Relaxed surfaces of Hf5O2 (C2/c)

Miller indices refer to the conventional cell with roughly a = 14.1 Å, b = 5.6 Å, c = 6.0 Å, beta = 104.8°. A slab's termination, or an adsorbate's site, needn't be the most stable one. Unless it was free, the lattice is the bulk crystal's, which may come from another functional.

A (22-1) slab (50 Hf and 20 O atoms), relaxed in r2SCAN+rVV10:
70
Lattice="7.5265 0 0 -2.6211 12.2767 0 0 0 27.2375" pbc="T T F"
O -0.216 9.155 7.742
O 4.135 0.308 8.494
O 3.484 10.189 8.525
Hf 1.258 10.336 8.502
Hf -0.105 3.011 8.585
Hf 5.298 5.484 8.59
Hf 1.951 0.538 8.678
Hf 3.253 7.925 8.73
Hf -1.811 9.919 8.817
Hf 6.334 0.091 8.95
Hf 2.345 4.945 8.928
Hf 0.237 7.492 8.887
Hf 4.372 2.511 8.975
O 0.345 1.313 9.928
O 5.882 3.79 9.934
Hf 5.406 7.58 10.921
Hf 3.384 10.026 10.948
Hf 3.985 0.185 10.962
Hf 1.904 2.64 10.966
Hf -0.139 5.061 10.974
O 0.12 7.265 11.126
O 2.093 4.89 11.165
Hf 4.329 4.618 11.318
Hf 6.376 2.152 11.379
Hf 2.333 7.098 11.394
Hf 0.336 9.522 11.354
Hf -1.782 11.959 11.382
O 3.854 8.368 12.398
O 1.875 10.794 12.408
Hf 1.984 4.745 13.389
Hf -0.063 7.178 13.397
Hf 5.399 9.625 13.43
Hf 3.382 12.075 13.428
Hf 3.999 2.274 13.46
O 6.211 2.03 13.595
O -1.91 11.857 13.642
Hf 0.919 1.812 13.81
Hf 6.428 4.263 13.808
Hf 4.363 6.709 13.84
Hf 2.317 9.142 13.849
Hf 0.302 11.613 13.778
O 2.425 3.093 14.829
O 0.446 5.519 14.839
Hf 1.968 6.789 15.843
Hf 6.083 1.929 15.855
Hf 3.965 4.365 15.884
Hf -0.029 9.27 15.919
Hf -2.075 11.735 15.858
O 4.181 6.622 16.112
O 2.208 8.997 16.073
Hf 2.936 1.425 16.275
Hf 0.917 3.861 16.29
Hf -1.105 6.307 16.316
Hf 4.44 8.826 16.264
Hf 2.397 11.247 16.271
O 6.577 0.297 17.309
O -1.581 10.097 17.304
Hf 0.588 1.52 18.288
Hf 1.956 8.942 18.31
Hf -0.072 11.376 18.262
Hf 6.112 3.968 18.42
Hf 4.063 6.395 18.351
Hf 1.048 5.962 18.508
Hf 4.97 1.073 18.56
Hf -0.998 8.403 18.648
O 2.787 1.303 18.743
Hf 3.042 3.551 18.736
O 0.817 3.699 18.713
Hf 4.406 10.876 18.652
O 4.517 4.733 19.495

A (311) slab (40 Hf and 16 O atoms), relaxed in r2SCAN+rVV10:
56
Lattice="8.1984 0 0 -3.7564 9.9817 0 0 0 26.122" pbc="T T F"
O 1.897 7.738 7.704
O -2.417 8.104 7.711
Hf 3.837 7.92 8.39
Hf 4.406 1.963 8.519
Hf -1.16 3.9 8.527
Hf 1.323 5.981 8.547
Hf -1.844 9.853 8.562
Hf -1.604 6.871 9.245
Hf 1.088 8.97 9.245
Hf 1.635 2.931 9.377
Hf 7.271 0.952 9.455
Hf 4.156 4.919 9.456
O 1.128 0.947 10.301
O 5.213 0.96 10.307
O 2.111 4.917 10.29
O 6.204 4.894 10.295
Hf 3.181 0.926 11.221
Hf 5.678 2.944 11.234
Hf 0.052 4.89 11.202
Hf 2.551 6.895 11.262
Hf -3.142 8.93 11.264
Hf 0.311 1.954 12.132
Hf 2.874 3.884 12.145
Hf 5.434 5.939 12.113
Hf -0.294 7.941 12.079
Hf 2.237 9.898 12.15
O 6.465 1.917 13.045
O 2.355 1.887 13.067
O -2.351 7.907 13.077
O 1.758 7.937 13.055
Hf 4.408 1.883 14.043
Hf -1.32 3.885 14.008
Hf 1.24 5.94 13.977
Hf 3.802 7.87 13.99
Hf -1.879 9.908 13.972
Hf 7.255 0.894 14.858
Hf 1.563 2.929 14.86
Hf 4.061 4.935 14.92
Hf -1.564 6.88 14.888
Hf 0.933 8.898 14.9
O 2.002 4.907 15.832
O 6.108 4.93 15.827
O -1.099 8.864 15.815
O 2.985 8.877 15.821
Hf -0.042 4.905 16.666
Hf 2.478 6.893 16.745
Hf -3.157 8.872 16.667
Hf 3.026 0.855 16.877
Hf 5.717 2.953 16.877
Hf 2.79 3.843 17.575
Hf 5.274 5.924 17.595
Hf -0.292 7.861 17.603
Hf 2.202 9.953 17.56
Hf 0.277 1.904 17.732
O 6.53 1.72 18.411
O 2.217 2.086 18.418

A (22-1) slab (50 Hf and 20 O atoms), relaxed in r2SCAN+rVV10 with the first 28 atoms held:
70
Lattice="7.5265 0 0 -2.6211 12.2767 0 0 0 26.2597" pbc="T T F"
O 3.814 2.088 11.403
O 3.174 11.911 11.379
Hf -0.177 0.915 12.425
Hf 5.332 3.349 12.435
Hf 1.304 8.304 12.406
Hf -0.718 10.733 12.404
Hf 3.331 5.837 12.451
O 0.03 3.145 12.639
O 5.547 5.576 12.596
Hf 4.273 0.418 12.829
Hf 2.246 2.884 12.783
Hf 0.245 5.373 12.8
Hf 5.754 7.807 12.809
Hf 3.674 10.264 12.83
O 1.763 6.633 13.832
O -0.218 9.087 13.855
Hf 1.92 0.559 14.903
Hf -0.107 3.026 14.858
Hf 5.398 5.456 14.857
Hf 3.318 7.914 14.877
Hf 1.3 10.348 14.887
O 4.136 0.298 15.048
O 3.525 10.145 15.091
Hf -1.786 9.884 15.236
Hf 6.361 0.095 15.252
Hf 4.343 2.529 15.262
Hf 2.263 4.987 15.282
Hf 0.241 7.417 15.281
O 5.477 1.439 7.519
O 3.448 3.848 7.491
Hf 3.284 1.626 7.644
Hf 1.254 4.079 7.613
Hf -0.779 6.576 7.577
Hf 4.649 9.025 7.568
Hf 2.625 11.459 7.666
Hf 5.697 3.628 7.946
Hf 1.654 8.515 7.93
Hf -0.399 11.035 7.909
Hf 0.173 1.255 7.982
Hf 3.691 6.04 7.961
O -0.322 4.888 8.92
O 5.204 7.333 8.931
Hf 3.318 3.725 9.948
Hf 5.344 1.307 9.953
Hf 1.233 6.197 9.955
Hf -0.806 8.62 9.972
Hf 4.724 11.095 9.965
O -0.568 10.838 10.122
O 1.423 8.447 10.169
Hf 3.657 8.161 10.311
Hf 2.262 0.8 10.379
Hf 0.177 3.266 10.381
Hf 5.697 5.704 10.375
Hf 1.661 10.656 10.368
O 0.378 1.38 16.28
O 5.908 3.835 16.314
Hf 3.985 0.131 17.335
Hf 1.867 2.673 17.272
Hf -0.102 5.078 17.287
Hf 5.407 7.518 17.434
Hf 3.403 10.015 17.386
Hf -1.68 11.923 17.546
Hf 6.381 2.143 17.65
Hf 4.307 4.626 17.566
O 2.116 4.862 17.725
Hf 2.385 7.086 17.691
O 0.128 7.254 17.703
Hf 0.44 9.52 17.657
O 3.795 8.303 18.506
O 1.79 10.75 18.529

A (510) slab (50 Hf and 20 O atoms), relaxed in r2SCAN+rVV10 with the first 28 atoms held:
70
Lattice="5.9879 0 0 -1.7736 15.5453 0 0 0 26.2064" pbc="T T F"
O 0.711 2.965 11.404
O 2.397 9.201 11.353
Hf 2.658 2.43 12.38
Hf 3.443 5.548 12.398
Hf 4.324 8.636 12.368
Hf -0.83 11.793 12.374
Hf 0.004 14.876 12.415
O 3.705 0.477 12.604
O -0.597 6.645 12.587
Hf 5.652 1.575 12.793
Hf 0.449 4.692 12.811
Hf 1.33 7.791 12.776
Hf 2.164 10.874 12.817
Hf 2.998 14.032 12.822
O 2.397 4.158 13.787
O -1.063 13.467 13.838
Hf 3.443 0.504 14.832
Hf 4.324 3.592 14.803
Hf 5.158 6.75 14.808
Hf 0.004 9.833 14.849
Hf 0.885 12.932 14.815
O 5.391 1.602 15.021
O 1.931 10.98 15.038
Hf 1.33 2.748 15.21
Hf 3.879 12.077 15.228
Hf -1.324 15.194 15.245
Hf 2.164 5.831 15.251
Hf 2.998 8.989 15.257
O 1.146 1.201 7.525
O 3.661 10.562 7.523
Hf 5.226 0.092 7.609
Hf 0.084 3.204 7.648
Hf 0.921 6.312 7.556
Hf 1.752 9.448 7.639
Hf 2.643 12.536 7.589
Hf 4.016 5.442 7.94
Hf 3.125 2.257 8.013
Hf 4.761 8.588 8.021
Hf -0.334 11.627 7.96
Hf 0.479 14.811 7.968
O 2.391 14.245 8.917
O 0.709 8.046 8.965
Hf 0.938 1.301 9.92
Hf 2.65 7.466 9.937
Hf 4.321 13.689 9.943
Hf 1.743 4.395 9.956
Hf 3.441 10.591 9.957
O 3.705 5.509 10.15
O -0.596 11.713 10.149
Hf -0.33 6.621 10.345
Hf 1.341 12.839 10.33
Hf 3.937 0.358 10.383
Hf 4.773 3.531 10.398
Hf 0.442 9.74 10.391
O 0.623 14.633 16.213
O 4.971 8.431 16.286
Hf 2.54 14.072 17.161
Hf 5.128 1.732 17.261
Hf 0.878 7.885 17.303
Hf 1.649 10.969 17.29
Hf 0.055 4.765 17.401
Hf 2.161 0.849 17.541
Hf 3.863 7.002 17.485
Hf -0.444 13.233 17.517
Hf 3.136 4.027 17.647
O 3.64 12.088 17.63
O 1.955 5.974 17.654
Hf 4.748 10.143 17.673
O 0.58 9.612 18.44
O 4.903 3.394 18.458

A (112) slab (50 Hf and 20 O atoms), relaxed in r2SCAN+rVV10 with the first 28 atoms held:
70
Lattice="7.5265 0 0 -2.7554 12.3975 0 0 0 26.1544" pbc="T T F"
O 5.058 2.255 11.367
O -1.16 9.717 11.369
Hf 1.067 1.071 12.376
Hf 6.58 3.572 12.357
Hf 4.493 6.017 12.396
Hf 2.475 8.529 12.382
Hf 0.408 10.965 12.361
O -0.809 5.785 12.567
O 2.624 10.783 12.598
Hf 5.517 0.598 12.808
Hf 3.503 3.1 12.789
Hf 1.406 5.603 12.804
Hf -0.66 8.039 12.783
Hf 4.849 10.551 12.769
O 7.039 1.915 13.798
O 2.974 6.851 13.796
Hf 3.147 0.727 14.81
Hf 1.08 3.163 14.79
Hf -1.017 5.667 14.805
Hf 4.496 8.168 14.785
Hf 2.409 10.613 14.825
O 3.296 2.981 15.026
O 4.634 10.381 14.995
Hf 0.012 0.237 15.211
Hf 5.521 2.749 15.197
Hf 3.434 5.194 15.237
Hf 1.42 7.696 15.217
Hf -0.677 10.199 15.232
O 6.738 1.567 7.525
O 0.596 8.966 7.527
Hf 4.516 1.769 7.629
Hf 2.487 4.244 7.609
Hf 0.419 6.755 7.586
Hf -1.602 9.238 7.607
Hf 3.847 11.741 7.606
Hf 1.459 1.392 7.945
Hf 4.955 6.358 7.95
Hf -0.57 3.789 8.013
Hf 2.774 8.842 7.995
Hf 0.789 11.274 8.015
O 0.924 5.112 8.943
O 4.36 10.061 8.928
Hf 4.53 3.913 9.923
Hf 2.501 6.365 9.919
Hf 0.391 8.856 9.942
Hf -1.645 11.373 9.946
Hf 6.567 1.434 9.952
O 1.282 1.173 10.138
O 4.721 6.184 10.164
Hf -0.584 5.947 10.339
Hf 3.495 1.007 10.385
Hf 1.423 3.436 10.352
Hf 4.848 8.411 10.369
Hf 2.83 10.896 10.362
O 4.979 6.522 16.214
O 0.93 11.46 16.246
Hf -0.968 7.748 17.162
Hf 4.356 10.268 17.237
Hf 5.151 0.391 17.262
Hf 3.075 2.856 17.269
Hf 1.095 5.339 17.358
Hf -0.731 12.341 17.448
Hf 5.48 4.854 17.525
Hf 3.401 7.391 17.503
Hf 0.028 2.532 17.607
O 5.305 2.607 17.585
O 1.19 7.658 17.668
Hf 1.384 9.864 17.694
O 1.558 3.624 18.418
O 2.838 11.107 18.408

A (20-1) slab (30 Hf and 12 O atoms), relaxed in r2SCAN+rVV10 with the first 14 atoms held:
42
Lattice="5.5999 0 0 2.8 7.9638 0 0 0 29.0121" pbc="T T F"
O 4.181 2.39 12.581
O 7.019 7.2 12.601
Hf 6.069 2.393 13.84
Hf 3.275 7.196 13.832
Hf 3.275 0.81 13.891
Hf 3.31 4.003 13.861
Hf 6.069 5.613 13.883
O 1.419 0.806 15.121
O 4.181 5.616 15.142
Hf 5.131 0.809 16.38
Hf 2.29 2.419 16.402
Hf 5.131 4.029 16.423
Hf 2.325 5.611 16.372
Hf 5.125 7.19 16.431
O 4.274 2.423 7.785
O 4.254 5.583 7.801
Hf 3.268 3.995 8.689
Hf 3.289 0.889 8.804
Hf 6.015 2.397 8.784
Hf 6.017 5.591 8.835
Hf 3.357 7.145 8.786
O 1.371 0.836 10.098
O 1.412 3.978 10.08
Hf 5.125 0.824 11.284
Hf 2.34 2.411 11.314
Hf 5.136 3.986 11.313
Hf 2.309 5.587 11.291
Hf 5.13 7.215 11.326
O 1.427 4.03 17.692
O 6.972 7.18 17.682
Hf 3.265 4.018 18.948
Hf 3.316 0.818 18.999
Hf 6.062 2.448 18.98
Hf 6.063 5.6 19
Hf 3.262 7.181 18.954
O 4.203 2.452 20.196
O 4.221 5.584 20.185
Hf 2.284 2.423 21.422
Hf 2.279 5.624 21.397
Hf 5.138 0.828 21.456
Hf 5.043 4.008 21.519
Hf 5.09 7.207 21.475

A (331) slab (70 Hf and 28 O atoms), relaxed in r2SCAN+rVV10:
98
Lattice="7.5265 0 0 2.15 18.6932 0 0 0 24.7382" pbc="T T F"
O 2.678 1.014 7.556
Hf 0.62 1.349 7.611
O 7.897 6.621 7.575
Hf 7.424 8.636 7.647
O 3.762 10.28 7.614
Hf 3.306 12.305 7.621
Hf 3.485 15.706 7.588
O 8.939 15.95 7.582
Hf 6.815 16.207 7.639
Hf 4.721 0.772 7.658
Hf 0.661 4.545 7.686
Hf 4.104 5.02 7.688
Hf 4.201 8.225 7.732
Hf 7.639 12.018 7.672
O 6.441 1.036 9.002
O 3.446 14.033 8.963
Hf 2.812 2.618 9.103
O 2.338 4.791 9.072
Hf 2.204 10.053 9.148
O 7.55 10.31 9.119
Hf 5.351 10.622 9.093
Hf 5.683 13.74 9.144
Hf 8.731 14.372 9.122
Hf 9.075 17.541 9.091
Hf 4.615 18.101 9.078
Hf 5.901 3.24 9.192
Hf 6.319 6.321 9.211
Hf 1.88 6.948 9.157
Hf 0.461 1.358 10.729
Hf 3.232 12.507 10.713
O 7.214 14.084 10.742
Hf 3.558 15.646 10.709
Hf 6.721 16.275 10.732
O 3.071 17.857 10.718
Hf 4.883 0.736 10.767
Hf 0.818 4.494 10.787
O 6.12 4.758 10.837
Hf 3.89 5.061 10.766
Hf 4.203 8.21 10.845
O 1.998 8.48 10.754
Hf 7.306 8.772 10.768
Hf 7.666 11.882 10.773
O 0.607 2.903 12.345
Hf 5.659 13.816 12.345
Hf 8.739 14.453 12.335
Hf 9.077 17.59 12.321
Hf 4.625 18.142 12.314
Hf 2.834 2.627 12.424
Hf 5.909 3.18 12.417
Hf 6.246 6.317 12.404
Hf 1.8 6.954 12.393
O 5.785 8.51 12.375
Hf 2.147 10.056 12.369
Hf 5.311 10.714 12.369
O 1.674 12.259 12.363
O 6.852 17.867 12.393
Hf 3.256 12.56 13.893
O 8.865 16.012 13.901
Hf 4.848 0.718 14.01
Hf 0.426 1.341 13.972
O 4.388 2.913 14.02
Hf 0.738 4.495 14.007
Hf 3.901 5.124 14.029
O 7.772 6.686 13.996
Hf 4.227 8.263 14.025
Hf 7.319 8.888 13.966
Hf 7.68 11.998 13.97
O 5.46 12.29 13.984
Hf 3.569 15.709 13.972
Hf 6.641 16.276 13.951
Hf 8.666 14.449 15.527
Hf 9.084 17.529 15.546
Hf 5.911 3.229 15.647
Hf 6.255 6.397 15.616
Hf 1.776 7.03 15.594
Hf 2.108 10.148 15.646
O 7.435 10.46 15.619
Hf 5.255 10.717 15.59
Hf 5.579 13.821 15.582
Hf 4.647 18.152 15.635
O 6.394 1.041 15.736
Hf 2.844 2.669 15.66
O 5.121 15.979 15.666
O 4.013 6.737 15.775
Hf 3.258 12.545 17.006
Hf 4.689 0.727 17.127
Hf 0.588 1.305 17.08
Hf 0.644 4.563 17.099
Hf 4.153 8.464 17.117
Hf 7.347 8.752 17.066
O 3.697 10.49 17.124
Hf 7.561 12.134 17.091
Hf 3.355 15.75 17.05
Hf 6.798 16.225 17.052
O 2.631 1.063 17.183
O 6.047 4.82 17.156
Hf 3.974 5.064 17.15
O 7.088 14.149 17.164

A (71-1) slab (60 Hf and 24 O atoms), relaxed in r2SCAN+rVV10:
84
Lattice="8.1984 0 0 1.714 14.7434 0 0 0 25.048" pbc="T T F"
Hf 6.273 7.046 7.629
O 5.993 12.155 7.649
Hf 0.706 1.253 7.651
O 8.5 6.285 7.658
Hf 5.148 10.1 7.695
Hf 3.716 12.958 7.672
Hf 7.689 4.183 7.783
O 4.366 6.258 7.917
O 1.792 12.162 7.931
Hf 2.385 5.503 8.106
Hf 7.998 11.29 8.141
Hf 3.455 2.441 8.236
Hf 9.147 8.256 8.264
Hf 6.607 14.152 8.268
Hf 3.802 7.808 9.34
Hf 9.384 13.671 9.326
Hf 6.452 1.89 9.44
Hf 5.084 4.817 9.375
Hf 2.579 10.726 9.356
O 4.367 0.997 9.684
O 8.706 9.885 9.667
O 0.304 0.982 9.798
O 4.603 9.886 9.775
Hf 2.324 0.138 9.989
Hf 1.092 3.084 10.05
Hf 7.974 6.048 10.017
Hf 6.667 9.005 10.009
Hf 5.391 11.977 10.031
Hf 8.231 11.45 11.232
Hf 3.901 2.556 11.267
Hf 2.627 5.528 11.294
Hf 1.292 8.541 11.296
Hf 6.942 14.4 11.314
O 4.921 13.519 11.539
O 8.998 13.537 11.544
O 4.707 4.647 11.566
O 0.586 4.687 11.6
Hf 8.068 0.849 11.942
Hf 6.728 3.789 11.866
Hf 4.18 9.695 11.91
Hf 2.857 12.652 11.871
Hf 5.465 6.737 11.951
Hf 2.665 0.331 13.097
Hf 8.26 6.218 13.106
Hf 5.663 12.116 13.138
Hf 1.402 3.278 13.182
Hf 6.987 9.159 13.177
O 7.544 2.38 13.448
O 3.423 2.42 13.482
O 4.923 8.292 13.509
O 9.044 8.274 13.504
Hf 2.902 7.411 13.734
Hf 5.503 1.54 13.754
Hf 4.229 4.512 13.781
Hf 1.612 10.361 13.816
Hf 8.552 13.27 13.752
Hf 0.156 1.02 15.031
Hf 7.038 3.984 14.998
Hf 4.453 9.834 15.017
Hf 3.177 12.806 15.039
Hf 5.806 6.929 15.059
O 7.826 6.086 15.25
O 5.241 11.925 15.273
O 3.763 6.071 15.364
O 9.337 11.926 15.381
Hf 1.678 5.177 15.608
Hf 3.046 2.251 15.673
Hf 8.658 8.14 15.722
Hf 7.264 11.085 15.692
Hf 6.042 14.003 15.708
Hf 4.675 4.627 16.812
Hf 3.237 7.659 16.78
Hf 8.895 13.554 16.784
Hf 5.745 1.564 16.942
Hf 1.846 10.521 16.907
O 3.764 0.809 17.131
O 8.051 9.649 17.117
Hf 0.441 2.884 17.265
Hf 1.857 0.022 17.419
O 7.829 0.782 17.39
Hf 7.424 5.814 17.397
Hf 6.128 8.853 17.376
O 3.85 9.656 17.399
Hf 4.696 11.711 17.353

A (21-1) slab (60 Hf and 24 O atoms), relaxed in r2SCAN+rVV10:
84
Lattice="8.1984 0 0 -2.0424 14.6899 0 0 0 26.3294" pbc="T T F"
O 0.241 2.428 7.628
O 3.863 2.667 7.717
Hf 1.975 3.451 7.912
Hf 0.62 0.501 7.978
Hf 3.246 6.446 8.042
Hf 4.493 9.223 8.019
Hf 5.66 12.224 7.993
Hf 3.647 1.043 9.008
Hf 4.772 3.992 9.04
Hf 6.081 6.979 9.089
Hf 0.319 12.79 9.14
Hf -0.888 9.915 9.187
O 1.169 10.74 9.304
O 2.36 13.608 9.312
O 5.319 10.722 9.494
O -1.638 13.6 9.468
Hf 7.695 2.805 9.641
Hf 0.719 5.77 9.741
Hf 3.216 11.584 9.716
Hf 1.97 8.724 9.78
Hf 4.403 14.427 9.787
Hf 2.263 3.385 10.948
Hf 1.084 0.387 10.978
Hf 3.5 6.307 10.959
Hf 4.777 9.204 10.978
Hf 6.019 12.141 11.027
O 4.371 4.256 11.228
O 0.205 4.222 11.273
O 5.555 7.112 11.291
O 1.483 7.173 11.313
Hf 5.114 2.128 11.52
Hf 6.408 5.065 11.592
Hf -0.586 7.982 11.618
Hf 0.649 10.975 11.618
Hf 1.839 13.896 11.554
Hf -0.228 2.658 12.781
Hf 3.455 11.507 12.837
Hf 4.664 14.419 12.824
Hf 1.009 5.617 12.851
Hf 2.228 8.54 12.894
O 4.675 0.569 13.136
O 0.56 0.594 13.166
O 1.413 12.386 13.194
O 5.528 12.361 13.163
Hf 3.86 4.415 13.435
Hf 2.632 1.448 13.493
Hf 5.079 7.338 13.478
Hf 6.315 10.297 13.549
Hf -0.619 13.226 13.506
Hf 5.439 1.98 14.712
Hf 6.673 4.974 14.712
Hf -0.32 7.89 14.737
Hf 0.973 10.827 14.809
Hf 2.206 13.749 14.775
O 0.533 5.843 15.038
O 4.605 5.782 15.016
O 1.717 8.699 15.102
O 5.882 8.733 15.057
Hf 0.068 0.815 15.302
Hf 1.31 3.751 15.351
Hf 2.588 6.648 15.37
Hf 3.825 9.57 15.381
Hf 5.003 12.568 15.352
Hf 4.117 4.231 16.549
Hf -0.358 13.218 16.543
Hf 2.871 1.371 16.614
Hf 5.369 7.185 16.588
Hf 6.591 10.15 16.688
O 0.769 2.233 16.836
O 5.683 14.045 16.862
O 4.918 2.215 17.025
O 1.685 14.037 17.018
Hf 6.975 3.04 17.143
Hf 5.768 0.165 17.189
Hf 0.006 5.976 17.24
Hf 1.315 8.963 17.289
Hf 2.44 11.912 17.322
Hf 0.427 0.731 18.336
Hf 1.594 3.732 18.311
Hf 2.841 6.509 18.287
Hf 4.112 9.504 18.417
Hf 5.467 12.455 18.351
O 2.224 10.288 18.612
O 5.846 10.528 18.702

A (010) slab (40 Hf and 16 O atoms), relaxed in r2SCAN+rVV10:
56
Lattice="5.9879 0 0 2.4406 13.5148 0 0 0 26.1615" pbc="T T F"
O 4.464 1.916 7.633
O 6.959 11.599 7.633
Hf 4.491 0 8.378
Hf 6.143 2.691 8.459
Hf 1.864 5.501 8.506
Hf 3.571 8.013 8.506
Hf 5.279 10.824 8.459
Hf 3.215 2.696 9.151
Hf 2.22 10.819 9.151
Hf 1.497 0 9.484
Hf 4.907 5.362 9.463
Hf 6.516 8.153 9.463
O 1.286 2.085 10.246
O 4.149 11.43 10.246
O 2.917 4.673 10.269
O 2.518 8.842 10.269
Hf 5.304 1.398 11.213
Hf 2.717 6.757 11.197
Hf 6.119 12.117 11.213
Hf 1.033 4.054 11.251
Hf 4.402 9.461 11.251
Hf 2.332 1.379 12.131
Hf 4.008 4.062 12.129
Hf 7.415 9.453 12.129
Hf 3.103 12.136 12.131
Hf 5.711 6.757 12.196
O 4.254 2.05 13.095
O 5.948 4.708 13.067
O 5.475 8.807 13.067
O 7.168 11.465 13.095
Hf 4.491 0 13.966
Hf 6.194 2.695 14.032
Hf 1.883 5.379 14.031
Hf 3.552 8.136 14.031
Hf 5.228 10.82 14.032
Hf 3.181 2.704 14.911
Hf 4.899 5.359 14.949
Hf 6.524 8.155 14.949
Hf 2.253 10.811 14.911
Hf 1.497 0 14.964
O 1.298 2.084 15.893
O 2.928 4.672 15.915
O 2.506 8.843 15.915
O 4.137 11.43 15.893
Hf 5.296 1.396 16.699
Hf 2.717 6.757 16.678
Hf 6.127 12.119 16.699
Hf 0.999 4.061 17.01
Hf 4.435 9.453 17.01
Hf 2.35 1.256 17.656
Hf 4.059 4.067 17.703
Hf 7.364 9.448 17.703
Hf 3.084 12.259 17.656
Hf 5.711 6.757 17.783
O 5.738 4.841 18.529
O 5.684 8.674 18.529
